Relaxed crystal structures

Mn5CrO8 (C2/m), relaxed in r2SCAN+U:
{"group": "C2/m", "cell": {"a": 10.771, "b": 5.83, "c": 5.86, "beta": 122.25}, "sites": [["Mn", "2a", 0, 0, 0], ["Mn", "4f", 0.25, 0.25, 0.5], ["Mn", "4i", 0.3718, 0, 0.1161], ["Cr", "2c", 0, 0, 0.5], ["O", "4i", 0.2238, 0, 0.7], ["O", "4i", 0.2486, 0, 0.284], ["O", "8j", 0.0057, 0.2236, 0.2496]]}

Mn5RuO8 (C2/m), relaxed in r2SCAN:
{"group": "C2/m", "cell": {"a": 10.822, "b": 5.803, "c": 5.892, "beta": 122.68}, "sites": [["Mn", "2a", 0, 0, 0], ["Mn", "4f", 0.25, 0.25, 0.5], ["Mn", "4i", 0.3675, 0, 0.1154], ["Ru", "2c", 0, 0, 0.5], ["O", "4i", 0.2295, 0, 0.7047], ["O", "4i", 0.2454, 0, 0.2791], ["O", "8j", 0.0044, 0.2301, 0.242]]}

MnVO3 (Pna21), relaxed in r2SCAN+U:
{"group": "Pna2_1", "cell": {"a": 5.212, "b": 5.118, "c": 7.501}, "sites": [["Mn", "4a", 0.0483, 0.9931, 0.255], ["V", "4a", -0.0016, 0.5024, 0.0003], ["O", "4a", 0.4509, 0.11, 0.2481], ["O", "4a", 0.3089, 0.6761, 0.0534], ["O", "4a", 0.2864, 0.6837, 0.4385]]}
